Relaxed structures from a DFT study of a regular Si-O bond near the interface of nitrided SiO2 on Si(001)

They can include metastable forms and reference structures, such as a clean host or a free molecule. Learned potentials proposed many of the starting structures, and made any amorphous part.

A reaction's end (H7N9O79Si169), relaxed in r2SCAN:
264
Lattice="12.1738 0 0 0 12.1738 0 0.1774 0.0424 29.7856" pbc="T T T"
O 0.747 5.766 0.131
O 4.863 9.846 0.168
O 7.216 2.591 0.307
Si 10.699 11.719 0.337
Si 1.616 0.286 0.37
Si 8.766 3.046 0.558
O 1.289 3.407 0.641
Si 4.034 5.38 0.552
Si 10.767 7.877 0.596
Si 6.36 10.363 0.612
Si 5.783 1.911 0.666
Si 8.487 6.992 0.73
Si 3.415 9.278 0.721
Si 0.075 6.337 1.558
Si 9.793 1.257 1.736
Si 1.413 2.207 1.749
Si 10.944 9.872 1.81
Si 4.855 3.662 1.903
Si 8.612 4.962 1.887
Si 3.756 7.289 1.873
Si 7.348 8.641 1.905
Si 6.104 0.035 2.003
Si 2.42 10.934 1.968
Si 11.644 1.84 3.103
Si 10.559 5.439 3.091
Si 1.839 6.754 3.123
Si 8.027 0.615 3.219
Si 6.738 4.321 3.199
Si 5.556 7.917 3.243
Si 9.165 9.283 3.247
Si 0.595 10.301 3.247
Si 3.079 2.969 3.252
Si 4.241 11.64 3.301
Si 9.856 7.326 4.447
Si 0.035 0.025 4.532
Si 7.378 2.474 4.535
Si 11.055 3.648 4.524
Si 2.429 4.882 4.487
Si 6.147 6.104 4.601
Si 1.252 8.504 4.587
Si 4.898 9.759 4.571
Si 3.7 1.245 4.69
Si 8.578 11.026 4.661
Si 9.206 3.079 5.892
Si 0.661 4.277 5.914
Si 4.269 5.488 5.883
Si 8.025 6.721 5.87
Si 11.601 7.917 5.921
Si 3.086 9.134 5.929
Si 6.722 10.379 5.941
Si 1.836 0.62 5.956
Si 5.573 1.86 5.951
Si 10.428 11.612 5.962
Si 6.139 0.022 7.309
Si 9.803 1.268 7.288
Si 1.259 2.469 7.295
Si 4.915 3.69 7.279
Si 8.6 4.908 7.264
Si 0.045 6.101 7.28
Si 3.691 7.301 7.279
Si 7.373 8.533 7.257
Si 11.018 9.752 7.288
Si 2.47 10.957 7.289
Si 7.982 0.628 8.639
Si 3.091 3.07 8.648
Si 6.75 4.314 8.623
Si 10.406 5.515 8.65
Si 5.536 7.915 8.62
Si 9.181 9.15 8.638
Si 4.298 11.58 8.643
Si 11.616 1.869 8.658
Si 1.869 6.708 8.651
Si 0.667 10.338 8.66
Si 0.058 0.013 9.981
Si 3.682 1.233 9.991
Si 7.365 2.469 9.963
Si 11.027 3.705 10.007
Si 2.504 4.902 10.027
Si 6.149 6.124 10.023
Si 9.785 7.335 10.021
Si 1.259 8.515 10.038
Si 4.9 9.736 9.988
Si 8.575 10.97 9.999
Si 5.526 1.856 11.298
Si 9.189 3.095 11.323
Si 6.729 10.347 11.333
Si 10.42 11.57 11.336
Si 1.868 0.606 11.365
Si 0.679 4.288 11.382
Si 4.324 5.544 11.406
Si 7.97 6.722 11.4
Si 11.598 7.933 11.407
Si 3.084 9.128 11.393
Si 9.835 1.262 12.622
Si 6.08 12.186 12.634
Si 1.308 2.445 12.714
Si 4.984 3.678 12.68
Si 8.585 4.874 12.745
Si 7.338 8.555 12.747
Si 2.421 10.942 12.749
Si 12.215 6.095 12.756
Si 3.708 7.36 12.829
Si 10.994 9.779 12.762
Si 7.957 0.664 13.855
Si 11.645 1.818 14.042
Si 3.185 3.058 14.017
Si 4.268 11.561 14.04
Si 6.768 4.253 14.113
Si 10.413 5.421 14.126
Si 1.825 6.735 14.146
Si 9.156 9.186 14.101
Si 5.565 7.982 14.2
Si 0.609 10.358 14.194
Si 8.523 11.136 15.309
Si 3.755 1.232 15.381
Si 7.407 2.363 15.363
Si 2.52 4.844 15.368
Si 9.784 7.291 15.378
Si 12.184 0.054 15.53
Si 11.04 3.571 15.491
Si 6.162 6.049 15.498
Si 1.177 8.525 15.597
Si 4.957 9.887 15.555
Si 5.752 1.287 16.628
Si 1.863 0.922 16.738
Si 9.363 2.416 16.675
Si 0.877 3.871 16.71
Si 4.168 5.821 16.728
Si 7.927 6.975 16.728
Si 6.615 11.228 16.701
Si 10.111 12.181 16.695
Si 3.183 8.892 16.804
Si 11.376 8.072 16.886
H 10.788 9.439 16.945
O 3.706 7.359 17.032
O 7.246 8.491 17.021
O 1.388 2.408 17.282
H 5.578 1.849 17.994
O 0.719 4.891 17.971
O 2.331 12.155 18.003
O 9.021 3.218 18.111
O 4.229 5.163 18.225
N 9.959 11.346 18.245
N 3.002 9.489 18.446
O 0.413 10.482 18.376
N 7.181 10.805 18.364
Si 7.036 9.101 18.527
Si 1.952 10.8 18.816
Si 8.409 6.688 19.025
O 5.561 8.725 19.034
Si 8.473 11.667 19.101
Si 11.193 7.467 19.241
Si 11.198 10.582 19.207
O 8.192 1.095 19.294
O 8.135 8.282 19.418
Si 8.38 2.698 19.511
Si 0.839 5.223 19.547
O 7.141 5.845 19.553
Si 4.062 8.736 19.61
Si 3.806 5.588 19.739
N 9.949 6.206 19.677
O 0.429 6.793 19.733
O 6.904 3.289 19.886
O 3.702 7.19 19.949
O 2.339 4.973 20.086
N 10.97 9.021 20.05
O 11.881 4.344 20.302
O 1.957 11.043 20.413
O 11.342 11.706 20.391
Si 6.544 4.731 20.55
O 8.766 11.153 20.617
Si 10.362 4.799 20.706
O 4.946 4.924 20.686
N 9.392 3.298 20.8
O 4.024 9.617 20.974
Si 10.095 11.675 21.427
Si 2.905 10.585 21.64
Si 10.739 9.013 21.788
O 7.338 4.985 21.944
H 6.952 9.925 21.879
H 6.36 9.505 22.031
O 9.831 0.897 22.099
O 9.43 8.184 22.244
Si 9.309 2.4 22.314
O 10.479 5.343 22.251
O 3.473 11.948 22.293
O 10.489 10.494 22.431
O 12.041 8.466 22.586
O 2.155 9.724 22.769
O 7.846 2.234 23.035
O 5.841 0.515 23.075
O 10.379 3.01 23.345
Si 7.05 5.636 23.395
Si 10.987 4.49 23.538
O 5.452 5.528 23.478
Si 4.304 0.321 23.552
O 0.422 4.442 23.607
O 7.445 7.199 23.555
Si 0.942 9.106 23.617
Si 8.755 8.15 23.728
Si 6.985 1.223 23.984
O 2.898 5.237 24.003
O 3.849 1.773 24.152
O 8.416 9.63 24.324
O 7.792 4.761 24.54
O 7.912 0.056 24.561
Si 4.37 5.428 24.642
O 1.431 7.911 24.589
O 0.358 10.267 24.566
Si 1.572 4.64 24.714
H 9.681 7.506 24.653
O 4.157 11.397 24.735
O 10.374 5.033 24.927
O 10.288 11.46 25.093
O 6.183 1.95 25.235
Si 8.737 10.989 25.159
Si 4.626 2.455 25.435
O 1.875 3.292 25.547
O 4.661 4.078 25.491
O 4.506 6.787 25.509
Si 8.974 4.629 25.647
Si 11.659 10.917 25.744
O 1.099 5.653 25.859
O 5.356 9.387 25.887
Si 0.895 7.226 25.955
Si 4.356 10.652 26.139
O 11.498 7.441 26.221
O 9.053 3.13 26.253
Si 5.257 7.862 26.464
O 0.358 12.048 26.492
O 2.973 10.005 26.708
O 8.361 10.76 26.712
O 6.733 7.352 26.797
N 3.769 2.041 26.895
O 8.704 5.639 26.858
O 11.25 9.88 26.907
Si 2.287 2.93 27.074
O 1.691 7.781 27.233
O 9.209 8.187 27.247
O 4.852 11.744 27.247
Si 10.806 8.398 27.318
O 10.796 1.481 27.479
Si 8.141 7.002 27.486
Si 9.394 2.259 27.586
O 1.151 2.02 27.736
Si 2.861 8.743 27.732
Si 12.244 0.84 27.764
H 7.264 1.342 27.784
O 4.29 7.962 27.765
N 8.23 1.045 27.855
Si 4.208 0.843 28.045
O 2.338 4.243 28.049
Si 8.44 11.546 28.126
O 9.537 3.309 28.833
O 11.339 8.084 28.797
O 9.861 11.325 28.901
O 2.946 0.409 28.97
O 5.345 1.477 29.008
O 7.293 10.85 29.029
O 7.929 6.792 29.061
H 5.119 5.622 29.177
O 2.555 9.195 29.239
N 0.212 0.103 29.347
Si 2.092 4.697 29.605

A reaction's end (H7N9O79Si169), relaxed in r2SCAN:
264
Lattice="12.1738 0 0 0 12.1738 0 0.1774 0.0424 29.7856" pbc="T T T"
O 0.743 5.768 0.128
O 4.856 9.847 0.171
O 7.212 2.59 0.304
Si 10.691 11.717 0.333
Si 1.61 0.287 0.366
Si 4.029 5.38 0.55
Si 8.761 3.043 0.559
O 1.28 3.41 0.644
Si 10.758 7.874 0.597
Si 6.355 10.361 0.611
Si 5.778 1.913 0.664
Si 8.478 6.997 0.738
Si 3.408 9.281 0.724
Si 0.071 6.336 1.556
Si 9.789 1.255 1.735
Si 1.408 2.206 1.746
Si 10.94 9.871 1.807
Si 4.851 3.662 1.901
Si 8.607 4.961 1.884
Si 3.752 7.289 1.87
Si 7.343 8.646 1.912
Si 6.102 0.036 1.999
Si 2.416 10.939 1.969
Si 11.641 1.838 3.101
Si 10.556 5.437 3.088
Si 1.836 6.753 3.12
Si 8.024 0.614 3.217
Si 3.076 2.967 3.249
Si 6.735 4.321 3.197
Si 5.55 7.917 3.243
Si 9.164 9.284 3.248
Si 0.591 10.301 3.245
Si 4.24 11.642 3.299
Si 9.855 7.325 4.444
Si 0.034 0.024 4.53
Si 7.377 2.473 4.533
Si 11.053 3.646 4.521
Si 2.428 4.881 4.483
Si 6.145 6.104 4.598
Si 1.25 8.504 4.584
Si 4.895 9.759 4.568
Si 3.7 1.246 4.688
Si 8.578 11.027 4.661
Si 5.574 1.86 5.949
Si 9.206 3.077 5.889
Si 0.66 4.276 5.91
Si 4.268 5.486 5.879
Si 8.024 6.721 5.866
Si 11.601 7.916 5.916
Si 3.085 9.133 5.926
Si 6.721 10.378 5.938
Si 1.837 0.619 5.952
Si 10.429 11.612 5.96
Si 6.141 0.022 7.306
Si 9.804 1.267 7.286
Si 1.262 2.468 7.29
Si 4.917 3.69 7.276
Si 8.601 4.907 7.259
Si 0.046 6.1 7.275
Si 3.693 7.301 7.274
Si 7.374 8.533 7.252
Si 11.02 9.75 7.283
Si 2.472 10.955 7.284
Si 7.984 0.627 8.636
Si 3.094 3.069 8.643
Si 6.754 4.312 8.62
Si 10.408 5.514 8.644
Si 1.871 6.706 8.645
Si 5.54 7.912 8.614
Si 9.182 9.151 8.632
Si 4.301 11.578 8.638
Si 11.62 1.868 8.653
Si 0.67 10.335 8.654
Si 3.686 1.231 9.984
Si 7.37 2.467 9.96
Si 11.033 3.704 10
Si 2.508 4.902 10.021
Si 6.155 6.122 10.018
Si 9.787 7.335 10.013
Si 1.264 8.513 10.032
Si 4.907 9.734 9.983
Si 8.58 10.969 9.997
Si 0.063 12.184 9.974
Si 5.532 1.85 11.293
Si 9.197 3.095 11.317
Si 6.735 10.341 11.33
Si 10.427 11.572 11.332
Si 1.873 0.601 11.355
Si 0.683 4.288 11.375
Si 4.33 5.541 11.398
Si 7.977 6.72 11.396
Si 11.599 7.934 11.395
Si 3.092 9.126 11.387
Si 9.848 1.266 12.618
Si 6.089 12.181 12.631
Si 1.312 2.44 12.701
Si 4.99 3.674 12.669
Si 8.596 4.872 12.741
Si 12.212 6.097 12.744
Si 7.346 8.55 12.747
Si 2.434 10.941 12.742
Si 3.718 7.357 12.822
Si 11.003 9.779 12.753
Si 7.969 0.662 13.845
Si 11.655 1.826 14.042
Si 3.19 3.047 13.999
Si 4.28 11.552 14.039
Si 6.777 4.248 14.099
Si 10.421 5.422 14.128
Si 1.823 6.741 14.123
Si 9.169 9.184 14.095
Si 5.574 7.97 14.201
Si 0.62 10.361 14.181
Si 2.494 4.834 15.324
Si 8.546 11.137 15.297
Si 3.771 1.23 15.372
Si 7.418 2.361 15.351
Si 9.798 7.297 15.379
Si 12.203 0.056 15.52
Si 11.05 3.576 15.502
Si 6.162 6.027 15.496
Si 1.193 8.532 15.581
Si 4.974 9.878 15.559
Si 5.769 1.282 16.619
Si 1.884 0.919 16.729
Si 9.368 2.418 16.67
Si 0.891 3.87 16.722
Si 4.123 5.784 16.693
Si 7.942 6.967 16.729
Si 6.644 11.226 16.69
Si 10.135 12.183 16.685
Si 3.193 8.88 16.802
Si 11.404 8.079 16.876
H 10.813 9.445 16.935
O 3.691 7.335 17.009
O 7.255 8.478 17.039
O 1.407 2.402 17.276
H 5.598 1.843 17.986
O 0.773 4.873 18.001
O 2.36 12.153 17.993
O 9.013 3.225 18.102
O 4.06 5.071 18.172
H 5.986 6.365 18.24
N 10 11.346 18.234
H 5.653 7.019 18.25
N 7.238 10.811 18.343
N 3.012 9.481 18.447
O 0.438 10.488 18.363
Si 7.069 9.116 18.537
Si 1.974 10.803 18.808
Si 8.486 6.674 19.029
O 5.581 8.875 19.091
Si 8.518 11.665 19.092
Si 11.263 7.48 19.232
Si 11.232 10.591 19.203
O 8.25 1.088 19.287
O 8.127 8.25 19.434
Si 8.403 2.69 19.511
Si 0.881 5.228 19.574
Si 4.072 8.756 19.624
Si 3.816 5.572 19.705
O 7.381 5.697 19.651
N 10.036 6.225 19.66
O 0.498 6.809 19.725
O 6.908 3.204 19.928
O 3.769 7.184 19.887
N 11.007 9.028 20.044
O 2.366 4.989 20.159
O 11.919 4.36 20.335
O 1.971 11.049 20.404
O 11.368 11.716 20.386
Si 6.598 4.659 20.587
O 5.01 4.941 20.602
O 8.799 11.141 20.607
Si 10.392 4.812 20.705
N 9.414 3.311 20.792
O 4.001 9.591 21.012
Si 10.119 11.679 21.422
Si 2.889 10.584 21.651
Si 10.746 9.014 21.779
O 7.301 4.884 22.027
O 9.847 0.904 22.087
O 9.418 8.207 22.218
Si 9.316 2.404 22.307
O 10.465 5.357 22.253
O 3.463 11.945 22.3
O 10.52 10.499 22.425
O 12.026 8.441 22.595
O 2.117 9.737 22.774
O 7.853 2.224 23.026
O 5.834 0.516 23.07
O 10.37 3.02 23.349
Si 7.017 5.63 23.427
Si 10.959 4.506 23.546
O 5.414 5.583 23.484
O 7.453 7.187 23.527
Si 4.299 0.32 23.554
O 0.392 4.463 23.629
Si 0.923 9.092 23.625
Si 8.748 8.158 23.704
Si 6.98 1.226 23.977
O 2.869 5.249 24.013
O 3.84 1.772 24.15
O 8.383 9.635 24.297
O 7.899 0.059 24.566
O 7.725 4.777 24.609
H 9.684 7.532 24.631
O 1.429 7.899 24.591
O 0.335 10.241 24.583
Si 1.548 4.649 24.73
Si 4.34 5.443 24.651
O 4.159 11.395 24.737
O 10.323 5.051 24.924
O 10.271 11.446 25.088
O 6.177 1.96 25.224
Si 8.717 10.983 25.151
Si 4.619 2.46 25.428
O 1.86 3.294 25.548
O 4.647 4.082 25.477
O 4.47 6.788 25.54
Si 8.943 4.633 25.673
Si 11.639 10.909 25.75
O 1.083 5.654 25.885
O 5.349 9.384 25.897
Si 0.887 7.23 25.964
Si 4.353 10.653 26.143
O 11.489 7.454 26.215
O 9.041 3.128 26.259
Si 5.242 7.861 26.48
O 0.344 12.044 26.487
O 2.968 10.012 26.713
O 8.347 10.752 26.706
O 6.718 7.339 26.797
N 3.764 2.044 26.89
O 8.701 5.632 26.899
O 11.228 9.886 26.925
Si 2.279 2.928 27.072
O 1.681 7.793 27.239
O 9.193 8.186 27.242
O 4.85 11.748 27.247
Si 10.79 8.398 27.319
O 10.788 1.477 27.476
Si 8.125 7.004 27.498
Si 9.385 2.253 27.587
O 1.145 2.014 27.732
Si 2.851 8.753 27.74
Si 12.236 0.836 27.76
H 7.255 1.335 27.773
O 4.282 7.974 27.785
N 8.22 1.038 27.851
Si 4.203 0.847 28.043
O 2.332 4.238 28.05
Si 8.43 11.539 28.12
O 9.535 3.3 28.835
O 11.322 8.071 28.796
O 9.85 11.324 28.901
O 2.941 0.411 28.965
O 5.338 1.483 29.006
O 7.284 10.841 29.024
O 7.905 6.817 29.073
H 5.112 5.619 29.173
O 2.541 9.206 29.246
N 0.205 0.101 29.343
Si 2.086 4.697 29.604

A reaction's end (H7N9O79Si169), relaxed in r2SCAN:
264
Lattice="12.1738 0 0 0 12.1738 0 0.1774 0.0424 29.7856" pbc="T T T"
O 0.749 5.768 0.151
O 4.854 9.839 0.169
O 7.219 2.572 0.316
Si 10.68 11.733 0.338
Si 1.607 0.287 0.369
Si 8.763 3.048 0.554
O 1.29 3.402 0.642
Si 4.036 5.376 0.555
Si 10.76 7.853 0.596
Si 6.344 10.365 0.628
Si 5.781 1.909 0.678
Si 8.478 6.98 0.73
Si 3.406 9.272 0.717
Si 0.074 6.333 1.579
Si 9.798 1.268 1.742
Si 1.417 2.205 1.753
Si 10.942 9.867 1.784
Si 4.862 3.663 1.909
Si 8.616 4.956 1.893
Si 3.755 7.286 1.872
Si 7.347 8.638 1.899
Si 6.099 0.035 2.018
Si 2.418 10.933 1.963
Si 11.652 1.841 3.108
Si 10.565 5.429 3.098
Si 1.845 6.753 3.131
Si 8.034 0.615 3.219
Si 6.746 4.318 3.204
Si 5.558 7.914 3.24
Si 9.174 9.275 3.234
Si 0.592 10.296 3.235
Si 3.087 2.967 3.253
Si 4.237 11.637 3.306
Si 9.869 7.324 4.444
Si 0.046 0.02 4.527
Si 7.391 2.47 4.537
Si 11.069 3.644 4.531
Si 2.442 4.881 4.489
Si 6.16 6.105 4.6
Si 1.263 8.51 4.585
Si 4.909 9.757 4.569
Si 3.71 1.245 4.692
Si 8.595 11.022 4.653
Si 5.59 1.855 5.949
Si 9.221 3.075 5.894
Si 0.678 4.276 5.916
Si 4.286 5.485 5.88
Si 8.041 6.72 5.867
Si 11.617 7.916 5.916
Si 3.101 9.134 5.928
Si 6.74 10.375 5.934
Si 1.848 0.617 5.954
Si 10.444 11.609 5.958
Si 6.163 0.018 7.304
Si 9.825 1.266 7.286
Si 1.281 2.468 7.293
Si 4.941 3.688 7.272
Si 8.621 4.908 7.261
Si 0.068 6.103 7.276
Si 3.714 7.301 7.273
Si 7.397 8.533 7.253
Si 11.041 9.751 7.284
Si 2.495 10.959 7.287
Si 8.007 0.624 8.635
Si 3.122 3.064 8.639
Si 6.775 4.311 8.62
Si 10.431 5.516 8.644
Si 1.897 6.705 8.644
Si 5.562 7.913 8.614
Si 9.208 9.149 8.635
Si 4.326 11.58 8.642
Si 11.641 1.871 8.655
Si 0.694 10.336 8.653
Si 0.091 0.015 9.972
Si 3.717 1.235 9.991
Si 7.394 2.466 9.956
Si 11.06 3.711 10.002
Si 2.548 4.898 10.012
Si 6.182 6.124 10.017
Si 9.818 7.335 10.017
Si 1.294 8.513 10.027
Si 4.933 9.735 9.984
Si 8.61 10.97 9.995
Si 5.562 1.86 11.302
Si 9.219 3.097 11.311
Si 6.765 10.346 11.325
Si 10.461 11.57 11.329
Si 1.901 0.603 11.358
Si 0.73 4.284 11.363
Si 4.361 5.546 11.401
Si 8.004 6.721 11.395
Si 11.639 7.927 11.395
Si 3.118 9.126 11.386
Si 9.874 1.267 12.607
Si 6.119 12.183 12.63
Si 1.345 2.443 12.704
Si 5.035 3.692 12.683
Si 8.624 4.872 12.738
Si 0.115 6.092 12.736
Si 7.382 8.559 12.739
Si 11.044 9.775 12.747
Si 2.457 10.939 12.741
Si 3.749 7.363 12.825
Si 8.001 0.668 13.838
Si 11.681 1.816 14.033
Si 3.227 3.059 13.998
Si 4.303 11.552 14.031
Si 6.812 4.288 14.132
Si 10.497 5.377 14.076
Si 9.215 9.174 14.078
Si 1.877 6.749 14.159
Si 5.604 7.994 14.19
Si 0.655 10.348 14.194
Si 7.446 2.369 15.345
Si 9.914 7.253 15.292
Si 8.571 11.125 15.275
Si 3.796 1.233 15.357
Si 2.573 4.84 15.354
Si 12.214 0.046 15.511
Si 11.087 3.56 15.498
Si 6.231 6.113 15.521
Si 1.246 8.544 15.633
Si 4.992 9.883 15.558
Si 5.794 1.279 16.602
Si 1.899 0.916 16.697
Si 9.393 2.401 16.669
Si 0.934 3.867 16.707
Si 4.217 5.824 16.712
Si 8.098 7.013 16.66
Si 6.663 11.221 16.656
Si 10.143 12.161 16.681
Si 11.423 8.063 16.863
O 7.785 8.631 16.923
Si 3.256 8.896 16.874
H 10.824 9.424 16.909
O 3.674 7.33 17.053
O 1.437 2.396 17.271
H 5.725 8.413 17.896
O 2.369 12.118 17.939
H 5.619 1.831 17.973
O 0.792 4.881 17.976
O 9.023 3.187 18.108
O 4.272 5.137 18.199
N 9.985 11.297 18.218
N 7.176 10.763 18.307
Si 7.001 9.018 18.375
O 0.464 10.425 18.416
N 3.13 9.517 18.547
Si 1.998 10.815 18.822
Si 8.411 6.608 18.957
Si 8.476 11.596 19.053
Si 11.183 7.447 19.215
Si 11.214 10.548 19.197
O 8.241 1.033 19.259
O 7.213 5.625 19.407
O 7.962 8.138 19.401
Si 8.407 2.634 19.507
Si 0.884 5.255 19.543
Si 3.897 5.596 19.709
N 9.96 6.178 19.652
O 0.44 6.815 19.71
Si 4.071 8.817 19.837
O 3.981 7.213 19.891
O 5.705 9.239 19.896
O 6.923 3.153 19.962
N 10.931 8.992 20.034
O 2.398 5.094 20.09
O 11.932 4.363 20.301
O 1.968 11.186 20.39
O 11.326 11.671 20.386
Si 6.589 4.646 20.518
O 8.744 11.092 20.584
Si 10.39 4.779 20.683
O 4.994 4.873 20.654
H 5.956 9.708 20.701
N 9.429 3.266 20.782
O 3.691 9.493 21.257
Si 10.061 11.639 21.403
Si 2.714 10.696 21.729
Si 10.667 8.979 21.767
O 7.362 5.022 21.899
O 9.788 0.859 22.079
O 10.48 5.319 22.232
O 9.332 8.19 22.221
Si 9.323 2.38 22.303
O 3.427 12.013 22.321
O 10.455 10.466 22.419
O 11.941 8.398 22.594
O 1.803 10.031 22.849
O 7.861 2.243 23.042
O 5.805 0.577 23.053
O 10.405 2.981 23.329
O 5.439 5.473 23.441
Si 7.034 5.633 23.359
Si 10.989 4.473 23.522
Si 4.281 0.375 23.569
O 0.423 4.442 23.6
O 7.375 7.208 23.553
Si 0.77 9.112 23.649
Si 8.69 8.157 23.72
Si 6.962 1.254 23.977
O 2.887 5.257 24.004
O 3.827 1.818 24.177
O 8.346 9.637 24.318
O 7.79 4.767 24.502
O 1.428 7.927 24.534
O 7.826 0.046 24.564
Si 4.368 5.443 24.622
H 9.627 7.513 24.633
Si 1.559 4.666 24.716
O 12.285 10.114 24.7
O 4.169 11.428 24.734
O 10.366 5.025 24.904
O 6.171 1.992 25.229
Si 8.644 10.987 25.184
O 10.185 11.487 25.176
O 4.529 6.826 25.443
Si 4.617 2.496 25.454
O 4.649 4.118 25.516
O 1.865 3.326 25.558
Si 8.961 4.628 25.619
O 1.062 5.692 25.84
Si 11.531 10.909 25.849
Si 0.879 7.27 25.916
O 5.361 9.413 25.885
Si 4.364 10.681 26.14
O 9.04 3.131 26.23
O 11.485 7.532 26.171
Si 5.253 7.88 26.442
O 0.303 12.036 26.507
O 2.98 10.038 26.707
O 8.258 10.744 26.733
O 8.68 5.632 26.831
O 6.715 7.354 26.806
N 3.765 2.069 26.91
Si 2.275 2.95 27.081
O 11.14 9.924 27.062
O 1.672 7.828 27.193
O 4.857 11.775 27.244
O 9.184 8.168 27.255
Si 10.777 8.391 27.341
O 10.786 1.509 27.491
Si 8.119 6.982 27.488
Si 9.374 2.271 27.572
H 7.245 1.352 27.66
O 1.147 2.017 27.722
O 4.269 7.959 27.729
Si 2.853 8.763 27.713
Si 12.226 0.852 27.771
N 8.203 1.058 27.809
Si 4.198 0.862 28.053
O 2.314 4.26 28.054
Si 8.394 11.565 28.129
O 9.507 3.321 28.82
O 11.329 7.977 28.788
O 9.812 11.38 28.915
O 2.932 0.411 28.962
O 5.327 1.49 29.024
O 7.923 6.752 29.062
O 7.259 10.884 29.052
H 5.114 5.619 29.173
O 2.551 9.19 29.228
N 0.198 0.116 29.351
Si 2.089 4.7 29.617
